Relaxed surfaces of AgAsSeNa4 (Imma)

Miller indices refer to the conventional cell with roughly a = 16.6 Å, b = 5.5 Å, c = 7.5 Å. A slab's termination, or an adsorbate's site, needn't be the most stable one. Unless it was free, the lattice is the bulk crystal's, which may come from another functional.

A (101) slab (8 Ag, 8 As, 32 Na and 8 Se atoms), relaxed in r2SCAN with the first 18 atoms held:
56
Lattice="9.4882 0 0 -3.0751 10.3562 0 0 0 28.5294" pbc="T T F"
Na 2.012 2.006 12.712
Na 0.475 7.184 12.712
As -0.304 4.136 12.785
As -1.841 9.314 12.785
Na 6.136 3.231 12.881
Na 4.598 8.409 12.881
Na 8.883 1.229 13.954
Na 7.345 6.407 13.954
Se 6.238 0.444 14.265
Se 4.701 5.622 14.265
Na 2.056 4.836 14.576
Na 0.518 10.015 14.576
Na 4.803 2.835 15.649
Na 3.266 8.013 15.649
As 1.754 1.93 15.744
As 0.217 7.108 15.744
Na -0.562 4.059 15.818
Na -2.099 9.237 15.818
Na -2.193 9.196 7.824
Se 0.584 10.078 7.84
Na 8.196 3.829 7.991
Na 3.342 9.12 8.443
Na 5.355 1.898 8.478
As 7.162 6.356 8.682
As 8.325 1.048 8.801
Na 0.435 7.388 8.758
Na 1.917 1.74 8.91
Na 4.945 5.677 10.527
Ag -1.261 5.255 10.711
Na 0.325 9.918 10.707
Ag -0.737 2.586 10.812
Se 3.994 2.763 10.8
Se 2.591 7.68 10.791
Ag -2.129 7.806 10.76
Ag 6.389 10.338 10.824
Na 1.971 4.838 11.047
Na 6.329 0.466 11.319
Na 4.609 5.599 17.21
Na 8.968 1.227 17.482
Se 6.945 3.302 17.729
Ag 2.188 3.48 17.717
Ag 1.474 6.084 17.706
Se 5.272 8.742 17.738
Ag 2.712 0.81 17.819
Na 7.539 6.503 17.822
Ag 0.505 8.615 17.769
Na 5.994 0.388 18.003
Na -0.466 4.325 19.619
As 2.614 5.017 19.729
Na -2.059 9.034 19.771
As 0.702 10.066 19.847
Na 5.584 4.167 20.052
Na 4.521 7.301 20.086
Na 2.742 2.237 20.538
Se 7.279 6.343 20.689
Na 0.568 7.225 20.706

A (101) slab (4 Ag, 4 As, 16 Na and 4 Se atoms), relaxed in r2SCAN with the first 13 atoms held:
28
Lattice="5.4016 0 0 2.7008 9.0957 0 0 0 27.4566" pbc="T T F"
Ag 0 0 11.148
Ag 2.701 0 11.148
Se 4.051 4.548 11.148
Na 6.752 6.048 11.534
Na 4.051 2.5 13.023
As 1.35 0.886 13.097
Na 4.051 6.801 13.192
Na 6.752 8.865 14.265
Se 6.752 6.106 14.576
Na 1.35 3.348 14.887
Na 4.051 5.411 15.96
Na 1.35 0.617 16.129
As 4.051 2.231 16.055
Na 6.752 5.752 7.663
Se 1.35 3.109 7.859
Na 1.35 0.436 8.076
Na 4.051 2.779 8.616
As 6.752 8.224 9.131
Na 4.051 6.789 9.607
Na 1.35 3.032 10.726
Na 6.752 6.086 17.838
Na 4.051 0.071 18.013
Ag 2.699 3.12 18.012
Ag 5.403 3.12 18.012
Se 4.051 7.765 18.307
Na 1.35 1.086 20.023
As 1.35 3.977 19.961
Na 4.051 5.228 20.01

A (100) slab (4 Ag, 4 As, 16 Na and 4 Se atoms), relaxed in r2SCAN with the first 12 atoms held:
28
Lattice="5.4016 0 0 0 7.5301 0 0 0 29.9453" pbc="T T F"
As 1.35 1.625 12.755
Ag 0 3.765 12.755
Ag 2.701 3.765 12.755
As 4.051 5.905 12.755
Na 4.051 1.024 14.255
Na 1.35 6.506 14.255
Na 1.35 2.855 15.69
Na 4.051 4.676 15.69
Se 4.051 1.883 16.895
Se 1.35 5.648 16.895
Na 1.35 0.91 18.101
Na 4.051 6.62 18.101
Na 1.35 0.903 7.812
Na 4.051 6.627 7.812
Se 4.051 1.879 8.583
Se 1.35 5.651 8.583
Na 1.35 2.968 9.86
Na 4.051 4.562 9.86
Na 4.051 1.02 11.239
Na 1.35 6.51 11.239
Na 4.051 2.779 19.5
Na 1.35 4.751 19.5
As 1.35 2.157 21.047
As 4.051 5.373 21.047
Ag 0 0 21.072
Ag 2.701 0 21.072
Na 4.051 2.577 22.403
Na 1.35 4.953 22.403

A (211) slab (12 Ag, 12 As, 48 Na and 12 Se atoms), relaxed in r2SCAN:
84
Lattice="9.2671 0 0 -2.9702 18.7425 0 0 0 26.5819" pbc="T T F"
Ag -0.899 8.73 7.347
Na 6.486 1.151 7.907
Na 4.971 10.66 7.868
Na -0.254 4.897 8.382
Na -1.88 14.628 8.365
Na 4.535 5.3 8.526
Na 2.995 14.779 8.575
Na 2.871 0.758 8.703
Na 1.503 10.357 8.887
As 3.808 8.376 9.121
As 2.302 17.688 9.249
Ag 6.337 8.295 9.25
Ag 4.852 17.609 9.287
Se 6.728 3.499 9.354
Se 2.164 3.587 9.42
Se 5.217 12.941 9.404
Se 0.621 13.044 9.485
As -0.44 8.019 9.634
As -1.985 17.469 9.552
Na -0.054 1.667 10.085
Na -1.631 11.299 10.124
Na 1.895 6.265 10.247
Na 0.284 15.724 10.315
Na 6.073 15.097 11.149
Na 7.509 5.547 11.174
Na 6.175 1.221 11.312
Ag 4.678 7.382 11.28
Na 4.672 10.655 11.329
Na 4.468 3.841 11.412
Na 3 13.321 11.433
Ag 3.234 16.728 11.388
Na 1.677 8.812 11.717
Na 0.094 18.244 11.66
Na 1.409 3.371 12.351
Na -0.032 12.798 12.397
Na 6.205 17.808 12.368
Na 7.598 8.391 12.46
As 0.506 6.362 13.084
Ag 3.027 6.278 13.228
As -0.907 15.722 13.237
Se 3.802 1.602 13.291
Se 8.435 1.602 13.291
As 5.54 6.225 13.345
Se 2.317 10.973 13.291
Se 6.95 10.973 13.291
Ag 1.607 15.668 13.354
As 4.127 15.585 13.498
Na 6.303 13.555 14.122
Na 7.695 4.139 14.214
Na 4.666 9.148 14.185
Na 3.225 18.576 14.231
Na 4.54 3.703 14.922
Na 2.956 13.135 14.865
Na 1.633 8.626 15.149
Ag 1.4 5.219 15.194
Na 0.165 18.106 15.17
Na 1.429 1.983 15.27
Na -0.038 11.291 15.253
Ag -0.044 14.564 15.302
Na 7.828 6.85 15.433
Na 6.392 16.4 15.408
Na 4.35 6.223 16.267
Na 2.738 15.682 16.334
Na 7.658 1.537 16.497
Na 6.265 10.648 16.458
As 5.074 13.928 16.948
As 6.619 4.478 17.03
Se 4.013 8.902 17.097
Se -0.584 9.006 17.178
Se -2.095 18.448 17.228
Se 2.47 18.36 17.162
Ag -0.219 4.337 17.295
As 2.332 4.259 17.333
Ag -1.703 13.652 17.332
As 0.826 13.57 17.461
Na 3.13 11.59 17.695
Na 4.732 2.447 17.879
Na 1.638 7.168 18.007
Na 0.099 16.647 18.056
Na 6.513 7.319 18.217
Na 4.887 17.05 18.2
Na 1.117 2.053 18.675
Na -0.338 11.286 18.714
Ag 5.532 13.217 19.235

A (001) slab (6 Ag, 6 As, 24 Na and 6 Se atoms), relaxed in r2SCAN:
42
Lattice="5.4016 0 0 0 16.5597 0 0 0 26.1151" pbc="T T F"
Na 3.977 6.718 8.311
Na 3.977 9.842 8.311
Na 1.356 2.612 8.425
Na 1.356 13.948 8.425
Ag 3.527 0 8.718
As 1.286 8.28 8.734
Se 3.942 4.132 9.228
Se 3.942 12.428 9.228
As 1.026 0 9.593
Na 1.262 5.349 10.056
Na 1.262 11.211 10.056
Na 4.266 1.849 10.734
Na 4.266 14.711 10.734
Ag 2.646 8.28 10.898
Ag 5.362 8.28 10.903
Na 3.977 5.33 11.918
Na 3.977 11.23 11.918
Na 1.398 1.432 12.409
Na 1.398 15.128 12.409
As 4.017 0 13.061
Se 1.202 4.14 13.058
As 4.017 8.28 13.054
Se 1.202 12.42 13.058
Na 1.398 6.848 13.706
Na 1.398 9.712 13.706
Na 3.977 2.95 14.197
Na 3.977 13.61 14.197
Ag 2.646 0 15.217
Ag 5.362 0 15.212
Na 4.266 6.431 15.381
Na 4.266 10.129 15.381
Na 1.262 2.931 16.059
Na 1.262 13.628 16.059
As 1.026 8.28 16.522
Se 3.942 4.148 16.887
Se 3.942 12.412 16.887
As 1.286 0 17.381
Ag 3.527 8.28 17.397
Na 1.356 5.668 17.691
Na 1.356 10.892 17.691
Na 3.977 1.562 17.804
Na 3.977 14.997 17.804
